Relaxed structures: amorphous SiO2/HfO2 with an oxide layer of 75% Sr and 25% Gd

Each slab has the added oxide between SiO2 below and HfO2 above. Learned potentials melted, quenched and relaxed it. DFT then relaxed only its middle, for up to 12 steps.

A slab (Gd2Hf24O105Si24Sr6), relaxed in r2SCAN:
161
Lattice="10.5 0 0 0 10.5 0 0 0 29" pbc="T T F"
O 3.771 7.743 5.348
O 9.585 5.311 5.452
O 9.933 0.17 5.627
O 9.465 2.635 5.575
O 1.26 6.575 5.626
O 5.697 9.625 5.629
O 1.648 9.165 5.726
O 7.476 1.032 5.989
Si 2.315 7.725 6.045
O 9.752 8.157 6.005
O 6.062 6.858 6.12
Si 5.131 8.196 6.136
Si 10.224 6.617 6.19
Si 9.016 1.282 6.343
O 4.958 1.707 6.326
Si 0.182 9.459 6.342
Si 9.757 3.975 6.38
Si 6.038 0.501 6.452
O 5.662 4.224 6.694
O 0.708 3.971 7.097
Si 4.71 3.021 7.264
O 3.136 3.356 7.292
Si 5.891 5.716 7.294
O 8.655 4.036 7.569
O 2.402 7.455 7.655
O 4.741 8.423 7.706
O 9.818 6.382 7.762
O 0.458 9.829 7.918
O 6.136 0.165 8.012
O 9.345 1.273 7.964
Si 1.774 3.389 8.162
O 4.539 5.926 8.185
O 7.151 5.95 8.283
Si 8.667 5.42 8.403
Si 3.788 7.325 8.462
O 1.317 1.88 8.593
Si 0.189 0.711 8.752
O 5.104 2.772 8.808
O 2.096 4.266 9.447
Si 5.794 10.377 9.58
O 4.174 10.321 9.759
O 9.294 5.306 9.906
O 3.675 7.792 9.997
O 1.664 9.34 10.047
O 10.124 0.232 10.198
O 6.527 9.122 10.306
Si 5.281 2.587 10.41
O 9.928 7.917 10.389
O 6.183 1.222 10.521
Si 3.184 9.292 10.571
O 6.162 3.927 10.839
Si 2.378 4.987 10.848
O 1.347 6.237 10.843
Si 0.226 9.303 10.803
Si 10.185 6.388 10.864
O 3.945 5.443 11.063
O 6.487 6.576 11.142
O 4.045 2.455 11.478
Si 5.536 5.314 11.509
Si 6.549 8.17 11.687
Sr 8.726 3.481 11.856
O 2.018 4.027 12.077
O 3.182 9.5 12.128
O 1.712 1.416 12.341
O 9.703 5.835 12.264
O 0.291 9.348 12.386
Si 2.721 2.623 12.571
O 5.325 8.357 12.649
O 7.855 8.639 12.575
O 5.505 5.048 13.093
Sr 3.231 7.293 13.123
Sr 4.984 0.33 13.23
O 9.496 1.794 13.177
Hf 0.317 0.5 13.513
O 6.193 2.539 14.037
O 7.978 4.413 14.006
O 3.154 2.704 14.117
Si 6.392 4.141 14.17
Si 8.023 8.893 14.219
Gd 9.827 5.781 14.413
O 1.368 6.6 14.495
O 9.169 10.02 14.586
O 0.248 3.824 14.852
O 8.544 7.538 14.935
O 6.595 9.416 14.884
O 1.258 0.878 15.309
O 4.126 0.019 15.538
O 4.245 7.152 15.467
Sr 8.854 2.353 15.566
O 5.873 4.64 15.621
Hf 1.751 3.057 15.77
Hf 5.059 8.831 16.097
O 2.826 4.658 16.242
O 2.021 8.647 16.226
Sr 5.163 2.269 16.285
Hf 2.201 6.59 16.259
Sr 10.011 8.719 16.531
Hf 2.369 0.001 16.854
Hf 5.276 5.78 17.119
O 0.315 2.597 17.202
O 0.416 6.442 17.276
O 6.204 7.665 17.263
O 3.035 2 17.406
O 7.274 2.626 17.504
O 3.596 6.639 17.92
O 3.969 9.479 17.936
O 0.843 10.138 18.146
O 4.907 4.123 18.24
O 6.931 5.557 18.424
O 8.297 9.099 18.353
Hf 7.27 7.538 19.022
Hf 0.125 2.794 19.123
Hf 6.83 3.548 19.07
O 9.418 4.388 19.137
Hf 3.399 3.046 19.187
O 1.686 4.357 19.182
Hf 0.269 5.866 19.172
Hf 3.58 8.06 19.265
Gd 9.87 9.896 19.646
O 5.304 2.231 19.745
O 9.144 1.562 19.762
O 1.874 1.837 19.814
O 9.115 7.054 19.773
O 1.782 7.26 19.793
O 5.382 7.419 19.814
O 0.148 3.229 21.385
O 3.653 3.228 21.379
O 7.152 3.229 21.382
O 0.153 8.48 21.395
O 3.655 8.481 21.395
O 7.156 8.483 21.397
O 0.152 0.702 21.583
O 3.652 0.701 21.582
O 7.152 0.702 21.59
O 0.154 5.954 21.583
O 3.654 5.954 21.578
O 7.153 5.957 21.584
Hf 1.902 1.818 21.866
Hf 5.402 1.817 21.867
Hf 8.901 1.82 21.871
Hf 1.904 7.071 21.876
Hf 5.403 7.072 21.875
Hf 8.904 7.072 21.877
Hf 0.152 4.483 22.969
Hf 3.652 4.481 22.964
Hf 7.151 4.481 22.968
Hf 0.152 9.736 22.978
Hf 3.652 9.736 22.979
Hf 7.152 9.734 22.982
O 1.903 3.19 23.335
O 5.401 3.187 23.336
O 8.899 3.189 23.343
O 1.902 8.442 23.349
O 1.902 0.385 23.4
O 5.399 0.383 23.403
O 8.903 0.385 23.404
O 1.904 5.63 23.397
O 5.4 5.629 23.397
O 8.902 5.63 23.397
O 5.404 8.439 23.351
O 8.905 8.442 23.353

A slab (Gd2Hf24O105Si24Sr6), relaxed in r2SCAN:
161
Lattice="10.5 0 0 0 10.5 0 0 0 29" pbc="T T F"
O 0.125 0.099 5.182
O 0.422 7.996 5.24
O 2.744 9.601 5.389
O 8.546 9.056 5.486
O 8.246 1.367 5.606
Si 1.164 9.407 5.648
O 8.871 6.288 5.749
O 7.656 3.997 5.791
Si 9.131 0.048 5.889
Si 9.46 7.758 5.97
O 4.395 0.877 6.339
O 6.388 6.367 6.326
O 4.925 8.612 6.404
Si 7.702 5.45 6.525
Si 7.792 2.586 6.596
Si 3.871 9.848 6.574
O 3.899 6.18 7.046
Si 5.206 7.167 7.087
O 6.352 2.299 7.25
O 3.931 3.467 7.15
O 1.158 9.436 7.259
Si 4.771 2.083 7.382
O 9.299 10.493 7.518
O 9.624 7.905 7.605
O 8.867 2.793 7.807
Si 3.706 4.853 7.982
O 7.91 5.144 8.131
Si 10.282 9.322 8.066
O 3.472 9.816 8.162
O 2.251 5.004 8.681
O 5.641 7.363 8.652
O 4.45 1.598 8.895
Si 8.786 3.986 8.918
O 10.151 4.784 9.233
O 4.761 4.99 9.252
Si 3.792 0.226 9.448
O 1.252 2.869 9.672
Si 1.151 4.487 9.709
O 10.354 9.326 9.668
Si 5.25 6.408 9.935
O 2.427 0.624 10.184
O 8.146 3.378 10.26
O 4.517 9.751 10.518
O 3.986 7.173 10.641
Si 1.402 1.686 10.735
Si 9.816 9.992 11.043
O 0.011 0.97 11.093
O 1.454 5.182 11.129
O 6.308 6.116 11.117
O 8.217 10.219 11.06
O 5.982 1.45 11.308
Si 3.85 8.576 11.405
Si 8.417 3.238 11.845
O 2.328 8.886 11.811
Si 7.18 0.654 11.935
O 1.924 2.427 12.107
O 9.98 3.516 12.113
O 10.331 9.149 12.337
O 8.157 1.825 12.596
Sr 4.782 3.092 12.574
O 7.468 4.319 12.603
Si 1.95 5.539 12.623
Si 7.08 5.985 12.598
O 8.292 6.958 12.807
O 4.64 8.556 12.849
O 3.497 5.356 12.884
Si 0.707 3.029 13.04
Si 1.224 8.577 12.969
O 1.28 6.934 13.145
O 6.692 10.155 13.176
O 4.196 0.708 13.589
Si 5.146 9.898 13.646
O 1.22 4.461 13.676
O 6.172 6.008 13.953
O 0.458 2.158 14.311
O 1.464 9.08 14.472
Sr 4.115 6.791 14.776
O 5.734 2.619 14.906
Sr 7.642 7.961 14.931
Sr 7.731 3.888 15.23
O 5.155 9.57 15.243
Hf 4.6 1.277 15.554
Sr 0.331 0.368 15.822
Gd 1.227 3.688 15.956
Sr 0.454 7.231 15.966
O 2.975 2.276 16.068
O 8.852 5.907 16.067
O 2.472 5.614 16.191
O 9.308 9.041 16.323
O 9.652 2.807 16.544
O 4.739 0.794 17.548
O 4.553 7.289 17.603
O 7.282 4.009 17.831
O 2.062 0.603 17.937
O 4.462 4.056 17.919
O 1.954 7.618 17.926
O 7.278 7.637 17.855
O 7.477 0.603 17.967
Hf 8.444 5.839 18
Gd 3.503 9.292 17.983
O 9.912 0.536 18.051
O 1.918 3.832 18.059
Hf 3.282 5.776 18.079
Hf 8.775 9.277 18.247
Hf 3.412 2.308 18.258
Hf 8.811 2.311 18.282
O 9.83 7.259 18.431
O 9.785 4.518 18.67
Hf 6.167 0.569 19.44
Hf 5.972 4.064 19.414
Hf 5.993 7.507 19.395
O 5.062 9.326 19.437
Hf 0.839 0.518 19.533
O 4.982 2.249 19.597
O 4.875 5.816 19.604
Hf 0.903 7.688 19.606
O 10.251 2.245 19.729
Hf 0.81 3.927 19.704
O 10.249 9.321 19.708
O 7.452 2.354 19.922
O 1.924 5.794 19.855
O 7.377 5.819 19.858
O 2.229 9.297 19.924
O 7.481 9.3 19.922
O 2.242 2.26 19.965
O 3.951 0.549 21.537
O 9.204 0.55 21.549
O 3.951 4.056 21.542
O 9.203 4.053 21.55
O 3.951 7.549 21.539
O 9.204 7.547 21.549
O 1.424 0.549 21.735
O 6.676 0.55 21.739
O 1.422 4.053 21.729
O 6.677 4.051 21.739
O 1.421 7.547 21.735
O 6.675 7.551 21.741
Hf 2.541 2.302 22.017
Hf 7.794 2.3 22.029
Hf 2.542 5.8 22.022
Hf 7.793 5.802 22.033
Hf 2.539 9.298 22.019
Hf 7.792 9.301 22.031
Hf 5.202 0.549 23.123
Hf 10.459 0.549 23.13
Hf 10.46 4.05 23.131
Hf 5.205 4.051 23.127
Hf 5.201 7.55 23.128
Hf 10.457 7.548 23.133
O 1.106 2.303 23.546
O 3.909 2.301 23.491
O 9.163 2.3 23.504
O 3.907 5.809 23.5
O 9.161 5.806 23.51
O 3.908 9.302 23.492
O 9.164 9.302 23.502
O 6.35 2.3 23.551
O 1.106 5.795 23.553
O 6.349 5.799 23.555
O 1.107 9.297 23.552
O 6.35 9.301 23.555

A slab (Gd2Hf24O105Si24Sr6), relaxed in r2SCAN:
161
Lattice="10.5 0 0 0 10.5 0 0 0 29" pbc="T T F"
O 7.008 1.477 5.2
O 7.602 4.289 5.233
O 7.91 9.407 5.285
O 3.692 1.853 5.4
O 3.615 4.779 5.501
O 8.846 6.849 5.458
O 2.352 7.379 5.576
O 5.194 10.15 5.604
O 0.074 8.82 5.808
Si 6.789 10.482 5.844
O 2.514 9.981 5.902
Si 7.038 2.917 5.97
Si 9.007 8.393 6.011
Si 7.943 5.652 6.105
Si 3.836 0.393 6.154
Si 3.943 3.288 6.155
Si 2.973 6.073 6.323
Si 1.629 8.667 6.296
O 6.534 6.389 6.418
O 5.534 3.272 6.511
O 8.116 2.613 7.136
O 1.665 5.462 7.074
O 4.109 6.675 7.329
O 2.869 3.189 7.384
O 8.678 5.124 7.469
O 6.96 10.434 7.465
O 8.649 8.45 7.609
O 0.127 3.354 7.688
Si 5.672 6.67 7.749
O 3.984 0.674 7.76
Si 1.584 4.051 7.852
O 1.655 8.47 7.923
Si 9.042 3.619 7.984
O 6.181 8.06 8.445
Si 7.398 9.168 8.385
Sr 10.11 0.237 8.734
O 5.913 5.393 8.717
Si 3.737 0.634 9.373
O 8.351 3.781 9.451
O 1.606 4.124 9.451
Si 1.825 8.559 9.556
O 2.864 9.828 9.725
O 8.082 9.759 9.692
O 3.114 2.078 9.8
O 5.956 2.979 9.81
Si 6.776 4.431 9.824
O 2.332 7.068 9.934
O 5.115 0.537 10.224
O 0.443 9.035 10.171
Si 2.455 3.346 10.622
O 10.102 1.123 10.831
Si 5.659 1.885 10.968
O 3.184 4.708 11.198
O 6.918 5.005 11.304
Si 2.541 6.231 11.33
O 9.188 7.404 11.649
O 1.6 2.599 11.749
Gd 9.227 9.575 11.741
O 6.982 1.499 11.903
O 1.078 6.062 12.049
O 4.575 2.489 12.071
O 3.585 7.234 12.076
Si 0.372 1.632 12.15
O 6.987 9.41 12.466
Si 10.113 6.539 12.619
Gd 8.05 3.561 12.894
Sr 6.879 6.938 13.035
O 9.935 2.549 13.091
Si 6.858 0.332 13.18
O 0.549 0.423 13.179
O 9.143 5.407 13.232
Si 4.93 2.635 13.692
Si 3.798 7.462 13.696
O 10.4 7.523 13.918
O 5.551 1.017 13.992
O 6.145 3.644 13.957
O 8.216 0.368 14.065
O 5.05 8.361 14.063
O 3.853 5.915 14.167
O 2.473 8.259 14.236
O 3.721 2.94 14.7
Hf 9.789 1.474 14.948
Si 1.109 7.788 14.989
O 8.559 2.916 15.136
Sr 2.827 0.48 15.224
O 1.088 2.14 15.65
Sr 9.099 5.473 15.693
O 0.699 9.168 15.728
O 1.378 6.399 15.838
O 6.966 6.69 15.777
Hf 3.448 4.994 15.868
Sr 6.08 9.042 16.309
Sr 6.415 2.411 16.563
O 4.106 6.623 16.903
O 4.615 0.605 16.981
O 9.833 0.826 17.112
O 4.832 4.211 17.107
O 7.568 4.387 17.19
O 2.189 4.294 17.269
O 10.246 4.211 17.474
Hf 6.229 5.865 17.458
O 9.782 7.517 17.568
Hf 0.897 2.458 17.654
Hf 0.574 9.36 17.701
O 1.93 0.336 17.76
Hf 0.978 6.034 18.01
O 1.956 7.998 18.143
O 7.712 9.72 18.181
O 6.15 7.728 18.268
O 7.651 2.337 18.714
Hf 3.74 0.741 18.757
Hf 8.713 4.141 18.848
Hf 8.733 0.756 18.908
O 2.417 2.442 18.931
Hf 3.659 4.063 18.915
Hf 3.89 7.452 18.85
Hf 8.284 7.859 18.931
O 7.706 5.947 19
O 2.51 5.82 19.226
O 10.161 2.332 19.336
O 4.857 2.383 19.348
O 4.354 9.382 19.319
O 4.968 5.706 19.36
O 9.972 9.438 19.397
O 10.203 5.719 19.462
O 3.623 0.61 21.011
O 8.872 0.593 21.01
O 3.623 4.104 21.004
O 8.872 4.093 21.005
O 3.622 7.612 21.007
O 8.872 7.596 21.008
O 0.902 0.603 21.206
O 6.152 0.601 21.203
O 0.902 4.101 21.206
O 6.152 4.101 21.2
O 0.9 7.605 21.207
O 6.152 7.604 21.202
Hf 5.036 2.351 21.489
Hf 10.288 2.35 21.491
Hf 10.29 5.85 21.491
Hf 5.04 5.852 21.485
Hf 5.035 9.353 21.493
Hf 10.286 9.353 21.494
Hf 2.372 0.606 22.597
Hf 7.621 0.596 22.594
Hf 2.377 4.103 22.592
Hf 7.624 4.096 22.59
Hf 2.374 7.606 22.594
Hf 7.623 7.596 22.593
O 6.475 2.349 23.017
O 8.917 2.344 22.963
O 1.227 2.355 23.022
O 3.67 2.359 22.966
O 6.479 5.849 23.014
O 8.921 5.84 22.963
O 1.232 5.855 23.017
O 3.673 5.856 22.958
O 6.474 9.349 23.021
O 8.917 9.341 22.968
O 1.225 9.358 23.023
O 3.668 9.357 22.968

A slab (Gd2Hf24O105Si24Sr6), relaxed in r2SCAN:
161
Lattice="10.5 0 0 0 10.5 0 0 0 29" pbc="T T F"
O 9.705 2.914 5.34
O 0.666 5.363 5.258
O 2.442 7.147 5.628
O 4.953 0.424 5.699
O 10.183 0.298 5.767
O 7.594 1.298 5.778
O 0.193 8.203 5.864
O 2.316 9.972 5.865
Si 9.18 1.547 6.117
Si 10.303 4.247 6.074
O 4.221 5.457 6.106
Si 0.956 6.766 6.082
O 5.508 2.968 6.234
O 4.506 8.368 6.327
Si 0.749 9.684 6.33
Si 6.073 1.426 6.381
O 6.653 5.391 6.372
Si 3.874 9.891 6.402
O 9.153 5.271 6.532
Si 3.725 6.947 6.564
Si 5.353 4.503 6.751
O 0.578 3.699 7.395
Si 7.882 5.614 7.377
O 9.308 1.839 7.715
O 0.909 6.389 7.681
O 6.154 0.969 7.946
O 7.91 7.113 8.028
O 0.769 9.697 7.964
O 3.804 10.355 7.966
O 3.369 6.848 8.16
O 5.13 4.514 8.372
Si 10.492 2.656 8.491
O 7.689 4.542 8.598
Si 4.909 0.551 8.915
O 1.204 1.643 8.868
Si 2.011 6.292 8.866
Si 0.682 0.123 9.317
O 5.779 8.14 9.293
Si 6.359 4.483 9.525
O 2.075 4.819 9.535
Si 7.19 7.367 9.46
O 3.947 1.607 9.866
O 10.263 3.506 9.908
O 1.553 7.373 9.925
O 9.841 0.459 10.101
O 6.646 5.996 10.207
O 5.565 10.384 10.249
O 8.203 8.182 10.414
O 1.651 9.919 10.462
O 6.52 3.393 10.633
Si 1.137 4.078 10.626
Si 5.281 8.836 10.679
Si 2.157 8.462 10.932
O 3.759 8.498 10.968
Si 3.303 1.962 11.332
O 1.846 2.754 11.286
O 0.682 5.17 11.766
O 4.289 3.068 12.031
O 6.202 8.593 11.97
Si 7.878 8.691 11.975
O 3.209 5.475 12.084
Gd 9.812 1.233 12.169
Sr 8.164 5.229 12.195
Sr 6.427 1.523 12.268
O 1.669 7.753 12.32
O 8.23 10.23 12.325
O 3.245 0.743 12.453
Si 1.793 6.134 12.591
Si 4.33 4.521 12.787
O 5.744 5.253 12.923
O 8.52 7.613 12.932
O 8.524 2.82 13.151
O 0.863 0.788 13.535
Si 2.372 0.393 13.903
O 1.683 5.935 14.141
O 4.079 4.149 14.366
O 6.148 1.466 14.64
O 7.788 5.405 14.57
O 2.461 9.472 14.719
O 2.974 1.462 15.023
Hf 5.896 5.497 15.035
Hf 8.312 3.375 15.127
O 4.372 7.135 15.17
Sr 8.521 7.891 15.315
Sr 1.833 3.693 15.382
O 6.224 9.265 15.396
O 10.069 4.099 15.473
Hf 4.744 2.472 15.609
Hf 1.889 7.345 15.673
O 6.325 3.764 15.86
O 8.426 1.634 16.039
O 0.014 6.826 15.966
Si 5.379 8.062 16.079
Hf 6.913 0.445 16.418
O 6.518 6.914 16.421
O 2.335 5.82 16.77
O 4.966 0.95 16.924
Gd 2.921 10.328 17.002
O 3.973 3.555 17.134
Hf 10.271 5.189 17.259
O 1.603 8.56 17.302
O 8.161 9.552 17.309
O 4.536 8.653 17.354
O 8.482 4.356 17.624
O 1.092 3.79 17.759
O 2.224 1.23 18.43
Hf 3.339 5.056 18.364
O 7.102 1.228 18.497
O 5.041 6.118 18.68
O 10.218 6.59 18.699
O 9.655 1.331 19.126
Sr 4.696 2.01 19.131
Hf 8.221 2.919 19.092
Hf 8.319 10.171 19.137
Sr 7.585 6.271 19.246
Hf 1.081 7.951 19.203
Hf 0.99 2.478 19.286
O 2.677 6.712 19.332
Hf 4.489 7.932 19.314
O 6.417 8.981 19.695
O 9.951 9.149 19.748
O 2.935 9.183 19.704
O 2.812 3.708 19.764
O 6.595 3.835 19.757
O 9.889 3.832 19.811
O 1.147 2.541 21.395
O 4.65 2.539 21.39
O 8.148 2.543 21.389
O 1.155 7.792 21.377
O 4.65 7.79 21.387
O 8.149 7.792 21.38
O 1.155 5.067 21.579
O 4.652 5.066 21.58
O 8.153 5.07 21.578
O 1.153 10.322 21.573
O 4.654 10.318 21.586
O 8.151 10.32 21.581
Hf 2.903 3.951 21.873
Hf 6.403 3.953 21.869
Hf 9.901 3.955 21.874
Hf 2.902 9.204 21.865
Hf 6.403 9.204 21.871
Hf 9.902 9.207 21.859
Hf 1.151 1.286 22.975
Hf 4.653 1.29 22.975
Hf 8.152 1.291 22.973
Hf 1.155 6.544 22.963
Hf 4.654 6.537 22.97
Hf 8.154 6.542 22.965
O 2.902 2.583 23.349
O 6.4 2.584 23.344
O 2.897 7.835 23.34
O 6.406 7.833 23.343
O 9.904 7.838 23.33
O 2.899 0.141 23.394
O 6.405 0.141 23.401
O 9.905 0.143 23.391
O 9.896 2.587 23.351
O 2.905 5.393 23.395
O 6.404 5.391 23.393
O 9.904 5.398 23.393

A slab (Gd2Hf24O105Si24Sr6), relaxed in r2SCAN:
161
Lattice="10.5 0 0 0 10.5 0 0 0 29" pbc="T T F"
O 9.567 7.525 5.022
O 6.724 8.22 5.001
O 1.742 6.793 5.478
O 4.538 7.1 5.522
Si 8.147 7.855 5.79
Si 5.357 8.448 5.939
Si 0.199 6.823 6
O 7.968 3.675 6.171
O 10.166 5.298 6.25
Si 3.17 6.574 6.25
O 4.016 9.436 6.281
O 6.979 1.038 6.463
O 5.403 3.307 6.451
O 3.407 5.007 6.502
O 7.877 6.436 6.635
O 8.493 9.266 6.572
Si 6.842 2.643 6.799
Si 8.683 5.002 6.856
O 6.141 8.973 7.296
Si 7.304 10.127 7.284
Si 4.506 4.257 7.418
O 0.11 7.643 7.402
O 3.148 7.397 7.655
Si 3.329 9.028 7.73
O 1.824 9.548 7.979
O 5.345 5.358 8.331
O 6.963 2.756 8.409
O 3.683 3.305 8.429
O 8.854 4.557 8.43
Si 0.592 8.653 8.566
O 7.638 0.006 8.81
O 4.172 9.455 9.046
O 10.077 9.801 9.05
O 9.391 1.949 9.056
Si 8.291 3.224 9.361
Si 9.019 0.419 9.519
Si 5.634 5.929 9.813
O 1.228 7.875 9.823
Si 3.369 2.821 9.953
O 2.48 1.441 10.071
O 7.151 6.41 10.066
O 9.632 6.656 10.426
O 4.616 7.144 10.352
Si 4.302 8.78 10.499
O 7.344 2.482 10.723
O 2.601 4.049 10.696
O 8.796 4.239 10.709
O 4.695 2.34 10.77
O 5.555 4.676 10.87
Si 8.393 5.801 10.983
O 8.9 0.137 11.146
Si 0.462 7.234 11.074
O 2.935 9.415 11.187
Si 2.358 0.432 11.328
Si 5.993 3.11 11.351
O 5.446 9.307 11.542
O 0.822 0.342 11.798
O 1.422 6.187 11.8
Si 2.033 4.69 12.089
O 10.395 8.395 12.099
Si 10.003 9.982 12.152
O 8.13 5.927 12.569
O 3.045 1.102 12.651
Sr 9.078 2.939 12.743
O 0.879 3.758 12.757
O 6.224 3.246 12.946
Sr 5.559 5.885 13.05
Si 5.404 9.114 13.162
O 3.163 4.813 13.252
O 3.985 8.2 13.418
O 9.55 10.2 13.677
O 6.563 8.244 13.753
O 5.087 0.036 13.952
Si 3.621 0.74 14.095
Sr 8.802 7.659 14.425
Si 2.914 8.363 14.616
Gd 1.835 3.644 14.8
O 1.487 7.689 14.762
O 2.651 10.026 14.801
O 3.514 1.987 15.066
O 0.1 2.26 15.18
Sr 5.716 3.072 15.318
Gd 0.36 0.173 15.385
O 5.988 5.543 15.36
O 0.447 5.286 15.649
O 3.65 7.822 15.987
O 9.888 8.968 16.43
O 3.128 5.053 16.468
Hf 1.697 6.438 16.52
Hf 5.359 6.829 16.598
O 7.482 2.988 16.944
O 6.754 8.159 16.858
Sr 9.899 3.653 17.245
Sr 3.173 9.7 17.712
O 1.003 0.234 17.9
O 1.766 2.702 17.893
O 5.221 0.309 18.131
O 5.283 5.535 18.146
O 4.813 3.012 18.198
O 8.225 5.286 18.198
O 1.498 7.873 18.158
O 1.293 5.305 18.252
Hf 10.205 9.277 18.322
Hf 6.688 3.922 18.411
Hf 3.061 4.046 18.445
O 8.353 10.237 18.379
Hf 6.502 9.314 18.511
O 4.682 8.079 18.587
O 9.966 2.373 19.414
O 9.889 7.692 19.539
Hf 1.362 1.514 19.578
Hf 4.842 1.485 19.727
Hf 8.452 1.179 19.835
O 6.847 2.462 19.767
Hf 8.415 6.349 19.81
Hf 1.147 6.539 19.752
Hf 5.118 6.625 19.836
O 6.906 7.732 19.764
O 3.069 2.741 20.042
O 3.126 0.198 20.057
O 3.181 5.654 20.05
O 10.226 10.47 20.243
O 6.623 5.219 20.298
O 10.155 5.312 20.325
O 6.566 10.493 20.302
O 1.395 1.23 21.893
O 4.907 1.231 21.89
O 8.4 1.237 21.89
O 1.404 6.479 21.885
O 4.899 6.482 21.888
O 8.399 6.484 21.885
O 1.401 3.95 22.081
O 4.9 3.952 22.078
O 8.4 3.957 22.085
O 1.399 9.202 22.082
O 4.9 9.204 22.087
O 8.399 9.207 22.081
Hf 3.15 5.068 22.368
Hf 6.649 5.071 22.368
Hf 10.152 5.069 22.368
Hf 3.149 10.316 22.373
Hf 6.65 10.322 22.375
Hf 10.149 10.322 22.374
Hf 1.399 2.483 23.476
Hf 4.901 2.485 23.472
Hf 8.4 2.484 23.477
Hf 1.399 7.73 23.471
Hf 4.899 7.731 23.474
Hf 8.399 7.734 23.47
O 3.152 1.187 23.843
O 3.15 6.435 23.843
O 6.649 6.438 23.842
O 10.152 6.438 23.839
O 6.654 1.19 23.85
O 10.147 1.188 23.851
O 3.151 3.629 23.898
O 6.647 3.632 23.897
O 10.151 3.631 23.9
O 3.146 8.878 23.901
O 6.65 8.88 23.9
O 10.148 8.879 23.898

A slab (Gd2Hf24O105Si24Sr6), relaxed in r2SCAN:
161
Lattice="10.5 0 0 0 10.5 0 0 0 29" pbc="T T F"
O 8.241 4.316 5.104
O 5.349 4.508 5.237
O 0.232 5.026 5.224
O 10.277 2.437 5.626
O 2.716 5.594 5.638
O 0.695 7.567 5.694
Si 9.689 3.949 5.81
Si 6.854 4.629 5.919
O 0.072 10.287 5.872
Si 1.188 6.043 6.041
O 8.18 1.117 6.066
O 2.595 9.152 6.053
Si 3.985 4.705 6.163
O 5.634 1.477 6.286
Si 9.772 1.103 6.424
O 3.477 3.138 6.401
O 6.851 6.189 6.429
Si 0.996 9.025 6.361
O 5.046 8.304 6.865
Si 7.044 1.832 6.981
Si 4.295 1.884 7.098
O 6.988 3.467 7.071
Si 3.743 9.258 7.202
O 3.729 0.395 7.416
O 9.613 4.097 7.437
O 4.532 5.652 7.413
Si 5.669 6.847 7.368
O 0.929 5.877 7.652
O 0.747 9.041 7.971
O 9.845 1.242 8.076
O 7.288 1.22 8.477
O 4.702 2.615 8.483
Si 10.188 5.199 8.476
O 3.22 8.6 8.595
O 8.946 6.193 8.76
O 6.398 7.083 8.793
Si 8.721 1.037 9.209
Si 1.719 8.912 9.266
Si 7.701 6.615 9.663
O 10.488 4.407 9.858
O 8.919 10.156 10.012
O 1.98 10.294 10.065
O 8.88 2.281 10.153
Si 4.699 2.715 10.15
O 1.211 7.731 10.217
O 6.95 5.419 10.408
O 4.307 1.2 10.521
O 3.449 3.668 10.625
O 8.085 7.776 10.685
Si 9.752 3.379 10.901
Sr 4.461 6.944 10.913
O 6.008 3.223 11.029
Si 3.146 0.257 11.11
O 6.581 9.905 11.085
Si 8.108 9.34 11.17
O 2.048 5.696 11.434
O 4.016 9.435 11.536
Si 7.016 4.402 11.694
Si 1.094 7.021 11.734
O 0.343 2.6 11.765
O 8.598 3.988 11.836
Si 3.011 4.496 11.984
O 10.163 6.536 12.201
O 2.403 1.052 12.278
Si 5.528 9.467 12.255
O 4.256 5.244 12.586
O 5.792 7.953 12.696
O 8.646 9.331 12.668
O 1.796 8.042 12.755
Si 1.398 2.146 12.905
O 6.855 5.282 13.011
O 2.26 3.557 13.121
O 5.526 0.114 13.394
Gd 8.424 6.982 13.489
O 0.74 1.635 14.254
O 3.158 10.001 14.521
Sr 9.149 0.32 14.559
Sr 5.093 6.147 14.654
Hf 1.904 8.46 14.755
Si 4.694 10.409 14.802
O 9.254 5.492 15.003
O 10.311 8.432 15.012
Sr 1.058 4.988 15.244
O 2.691 6.786 15.172
O 7.196 7.172 15.492
O 4.683 1.315 15.572
O 5.392 9.164 15.556
O 6.51 4.491 16.173
Sr 2.247 1.323 16.325
O 8.266 1.723 16.516
Hf 8.107 5.526 16.529
O 1.575 9.326 16.663
O 8.419 9.589 16.692
Gd 6.028 2.468 16.846
O 0.872 3.228 16.818
Hf 6.666 8.537 16.905
Hf 10.247 8.624 17.033
O 0.353 6.705 17.543
O 6.218 0.043 17.781
O 4.202 3.209 17.802
O 8.316 7.227 17.756
O 5.393 7.342 17.916
O 8.869 4.16 17.969
Hf 8.478 0.699 18.077
O 10.289 10.389 18.184
Hf 0.415 3.377 18.641
O 1.902 2.095 19.146
O 7.067 1.961 19.217
O 1.794 4.742 19.247
O 2.463 7.68 19.16
Hf 0.846 6.561 19.388
Hf 3.446 3.383 19.525
Hf 4.289 7.12 19.479
O 7.337 9.108 19.599
Sr 1.792 10.175 19.61
Hf 5.908 0.134 19.708
O 9.599 2.208 19.744
Hf 8.038 3.75 19.723
Hf 8.142 7.276 19.718
O 7.133 5.516 19.79
O 10.052 8.138 19.923
O 4.368 5.225 20.14
O 9.803 5.273 20.142
O 4.564 1.654 20.171
O 4.684 9.009 20.152
O 3.22 0.027 21.765
O 8.47 0.03 21.768
O 3.222 3.534 21.767
O 8.471 3.527 21.767
O 3.22 7.029 21.767
O 8.47 7.031 21.767
O 0.497 0.027 21.963
O 5.75 0.03 21.964
O 0.501 3.528 21.963
O 5.749 3.529 21.965
O 0.499 7.025 21.964
O 5.749 7.03 21.962
Hf 4.638 1.778 22.248
Hf 9.886 1.779 22.249
Hf 4.635 5.28 22.25
Hf 4.635 8.78 22.249
Hf 9.885 8.776 22.249
Hf 9.886 5.276 22.25
Hf 1.972 0.027 23.35
Hf 7.224 0.029 23.354
Hf 1.974 3.528 23.353
Hf 7.223 3.528 23.354
Hf 1.973 7.026 23.353
Hf 7.222 7.029 23.352
O 3.27 1.78 23.718
O 8.52 1.782 23.725
O 3.269 5.282 23.725
O 8.517 5.279 23.722
O 3.27 8.778 23.724
O 8.521 8.779 23.725
O 0.828 1.778 23.776
O 6.078 1.778 23.779
O 0.826 5.277 23.78
O 6.076 5.28 23.777
O 0.829 8.777 23.773
O 6.079 8.781 23.776
